Relaxed point defects in Zr7Lu8N6 (R-3m)

Each is one defect in a periodic cell, named by the atoms that it adds and removes. Nearby atoms may have rearranged, and its site needn't be the most stable one. Unless it was free, the lattice is the bulk crystal's, which may come from another functional.

One N vacancy (Lu56N41Zr49), relaxed in r2SCAN:
146
Lattice="8.3178 2.8814 0 1.6636 8.6441 0 1.6636 0.9605 40.0735" pbc="T T T"
Zr 1.663 2.881 0.006
Zr 4.998 2.87 0.015
Zr 8.304 2.88 0.015
Zr 8.324 8.657 0.015
Zr 3.313 1.911 2.494
Zr 1.68 4.794 2.494
Zr 4.994 4.815 2.487
Zr 8.317 4.82 2.494
Zr 3.339 7.675 2.487
Zr 6.643 7.678 2.487
Zr 8.318 10.565 2.591
Lu 1.663 2.881 5.349
Lu 4.942 2.91 5.277
Lu 8.317 8.588 5.276
Lu 10.03 11.553 5.276
Lu 6.651 5.743 5.356
Lu 3.312 5.776 5.356
Lu 5.009 8.651 5.356
N 3.335 1.919 6.607
N 1.661 4.81 6.607
N 4.99 4.798 6.608
N 8.312 4.795 6.607
N 3.323 7.686 6.608
N 6.658 7.685 6.607
Lu 1.647 0.958 8.043
Lu 3.337 3.828 8.044
Lu 4.991 6.723 8.048
Lu 8.324 6.739 8.044
Lu 6.654 3.896 8.085
Lu 1.71 6.697 8.085
Lu 6.608 9.577 8.085
N 1.663 2.881 9.39
N 4.996 2.877 9.384
N 3.32 5.767 9.385
N 6.654 5.755 9.384
N 4.997 8.648 9.385
N 8.319 8.651 9.384
N 9.975 11.523 9.385
Lu 3.32 1.923 10.738
Lu 1.665 4.795 10.738
Lu 4.985 4.805 10.74
Lu 8.323 4.807 10.738
Lu 3.332 7.688 10.74
Lu 6.655 7.677 10.74
Lu 8.318 10.565 10.725
N 1.665 0.96 12.171
N 3.326 3.843 12.171
N 6.654 3.843 12.178
N 4.991 6.723 12.169
N 8.317 6.722 12.171
N 6.654 9.604 12.178
N 9.982 9.604 12.178
Lu 1.663 2.881 13.436
Lu 4.991 2.88 13.426
Lu 3.327 5.762 13.432
Lu 6.654 5.763 13.432
Lu 4.99 8.644 13.432
Lu 8.318 8.645 13.426
Lu 9.98 11.525 13.426
Zr 1.661 0.959 16.282
Zr 3.328 3.841 16.282
Zr 6.654 3.841 16.285
Zr 4.99 6.723 16.283
Zr 8.317 6.725 16.282
Zr 6.653 9.605 16.285
Zr 9.98 9.604 16.285
Zr 1.663 2.881 18.749
Zr 4.991 2.882 18.75
Zr 3.327 5.762 18.75
Zr 6.655 5.763 18.75
Zr 4.99 8.645 18.75
Zr 8.317 8.644 18.75
Zr 9.982 11.525 18.75
Zr 1.664 0.961 21.325
Zr 3.327 3.842 21.325
Zr 6.654 3.842 21.326
Zr 4.991 6.723 21.325
Zr 8.318 6.723 21.325
Zr 6.654 9.605 21.326
Zr 9.982 9.604 21.326
Zr 1.664 2.881 23.792
Zr 4.991 2.881 23.792
Zr 3.328 5.763 23.792
Zr 6.655 5.763 23.792
Zr 4.991 8.644 23.792
Zr 8.319 8.644 23.791
Zr 9.982 11.526 23.792
Lu 1.664 0.961 26.648
Lu 3.327 3.842 26.648
Lu 6.654 3.842 26.648
Lu 4.991 6.723 26.648
Lu 8.318 6.723 26.648
Lu 6.654 9.605 26.648
Lu 9.982 9.604 26.648
N 1.663 2.881 27.897
N 4.991 2.881 27.897
N 3.327 5.763 27.897
N 6.654 5.763 27.897
N 4.991 8.644 27.897
N 8.318 8.644 27.897
N 9.981 11.525 27.897
Lu 3.327 1.921 29.345
Lu 4.991 4.802 29.345
Lu 8.318 4.802 29.345
Lu 3.327 7.684 29.345
Lu 6.654 7.684 29.344
Lu 9.981 7.684 29.345
Lu 8.318 10.565 29.345
N 1.663 0.96 30.683
N 3.327 3.842 30.683
N 6.654 3.842 30.683
N 4.991 6.723 30.683
N 8.318 6.723 30.683
N 6.654 9.605 30.683
N 9.981 9.605 30.683
Lu 4.99 2.881 32.019
Lu 3.327 5.763 32.019
Lu 6.654 5.763 32.019
Lu 9.981 5.763 32.019
Lu 4.991 8.644 32.019
Lu 8.317 8.644 32.019
Lu 9.981 11.525 32.018
N 3.327 1.921 33.468
N 4.991 4.802 33.468
N 8.318 4.803 33.468
N 3.327 7.683 33.468
N 6.654 7.684 33.467
N 9.981 7.684 33.468
N 8.317 10.565 33.468
Lu 1.664 0.96 34.716
Lu 3.327 3.842 34.719
Lu 6.655 3.842 34.716
Lu 4.991 6.723 34.72
Lu 8.318 6.723 34.72
Lu 6.654 9.604 34.72
Lu 9.981 9.605 34.716
Zr 3.314 1.924 37.578
Zr 4.994 4.791 37.578
Zr 8.314 4.796 37.582
Zr 3.323 7.69 37.582
Zr 6.654 7.684 37.567
Zr 9.99 7.693 37.578
Zr 8.324 10.565 37.582
Zr 5.002 6.716 40.061
Zr 8.318 6.737 40.06
Zr 6.642 9.598 40.06
